Relaxed surfaces of GaAlP2O8 (P3121)

Miller indices refer to the conventional cell with roughly a = 4.9 Å, c = 22.0 Å. A slab's termination, or an adsorbate's site, needn't be the most stable one. Unless it was free, the lattice is the bulk crystal's, which may come from another functional.

A (10-14) slab (12 Al, 12 Ga, 96 O and 24 P atoms), relaxed in r2SCAN:
144
Lattice="4.9313 0 0 0 27.8576 0 0 0 27.9387" pbc="T T F"
O 0.606 1.709 7.931
O 0.756 15.651 7.925
O 2.663 22.315 7.942
O 2.64 8.441 8.031
O 0.406 24.358 8.541
O 3.302 6.045 8.573
O 0.995 12.797 8.618
O 3.362 19.957 8.604
O 2.709 3.069 8.66
O 0.296 10.39 8.705
O 0.929 26.813 8.742
O 2.744 17.111 8.76
Ga 3.713 23.621 8.846
P 1.253 2.693 8.943
Al 3.686 9.632 8.939
P 1.297 16.669 8.964
O 0.452 17.936 9.017
O 2.719 25.133 9.032
O 0.485 4.007 9.075
O 2.665 11.032 9.124
P 2.854 21.305 9.111
Al 0.281 0.482 9.226
P 2.841 7.385 9.15
Ga 0.343 14.356 9.248
P 1.211 11.446 9.324
P 1.231 25.414 9.288
Ga 3.673 4.459 9.394
Al 3.747 18.429 9.356
O 3.939 8.155 9.947
O 1.577 21.082 9.938
O 1.614 7.184 10.043
O 3.905 22.101 9.952
O 3.769 0.243 10.182
O 1.162 1.746 10.189
O 3.762 14.076 10.235
O 1.173 15.77 10.244
O 0.924 11.618 10.825
O 0.948 25.38 10.792
O 3.632 18.696 11.069
O 3.47 4.728 11.182
P 3.685 0.245 11.734
Ga 1.226 21.285 11.736
Al 1.232 7.315 11.766
P 3.743 14.216 11.794
O 3.145 10.037 11.874
O 3.065 23.996 11.994
O 0.47 3.424 12.07
O 2.929 1.47 12.246
Ga 2.094 11.485 12.239
O 2.916 15.426 12.205
O 0.513 17.381 12.161
Al 2.025 25.384 12.192
O 3.013 26.814 12.177
O 0.18 0.305 12.302
P 4.515 4.635 12.325
O 0.489 5.863 12.305
O 0.241 14.403 12.3
P 4.529 18.584 12.319
O 0.193 8.603 12.371
O 3.165 12.941 12.398
O 0.205 22.666 12.373
O 2.782 7.64 12.532
O 0.484 19.82 12.47
O 2.861 21.544 12.524
Ga 1.168 1.844 12.601
Al 1.241 15.852 12.551
P 3.665 8.869 12.742
P 3.664 22.821 12.781
O 3.596 18.451 13.513
O 3.742 4.553 13.622
O 1.1 11.255 13.726
O 1.127 25.269 13.663
O 3.565 9.303 14.212
O 1.276 16.005 14.317
O 3.593 23.146 14.276
O 1.131 2.107 14.426
P 1.2 11.689 15.197
P 1.198 25.594 15.157
Ga 3.634 18.713 15.338
Al 3.707 4.706 15.388
O 0.317 12.918 15.407
O 0.396 26.871 15.415
O 2.95 0.738 15.469
O 0.699 7.617 15.541
P 2.064 1.973 15.619
O 2.707 6.155 15.639
O 2.658 11.955 15.567
O 2.955 14.694 15.634
P 2.049 15.922 15.614
O 2.646 20.253 15.637
O 2.671 25.749 15.566
O 0.451 5.132 15.734
Ga 4.559 9.072 15.699
O 0.463 19.088 15.693
Al 4.49 23.031 15.747
O 2.979 3.177 15.778
O 0.547 21.601 15.762
O 2.935 17.134 15.869
O 0.599 24.419 15.945
P 1.277 6.342 16.144
O 0.68 10.52 16.065
Al 3.698 13.242 16.173
P 1.219 20.313 16.205
Ga 3.691 27.131 16.203
O 1.004 15.83 16.757
O 1.166 1.861 16.87
O 3.39 8.94 17.114
O 3.414 23.036 17.146
O 3.639 4.788 17.695
O 1.297 6.482 17.703
O 3.627 18.812 17.75
O 1.304 20.315 17.757
O 4.079 13.373 17.896
O 1.473 12.402 17.992
O 1.439 26.315 17.987
O 4.043 27.334 18.001
Ga 1.207 16.098 18.545
Al 1.282 2.129 18.583
P 3.676 9.112 18.614
Ga 2.808 6.201 18.691
Al 2.747 20.076 18.713
P 3.697 23.001 18.651
O 0.199 9.526 18.815
P 0.375 13.173 18.789
P 0.389 27.11 18.828
O 2.918 2.621 18.922
O 2.951 16.551 18.864
O 0.254 23.282 18.907
P 3.763 3.889 18.974
Al 1.22 10.926 19
P 3.718 17.865 18.995
Ga 1.248 24.795 19.093
O 0.278 3.447 19.179
O 2.762 10.167 19.234
O 3.395 21.603 19.197
O 0.896 0.6 19.335
O 3.461 7.761 19.321
O 0.243 17.488 19.279
O 0.836 14.513 19.365
O 2.872 24.057 19.398
O 0.174 12.117 19.908
O 3.222 4.907 20.014
O 3.072 18.849 20.008
O 0.198 26.1 19.996
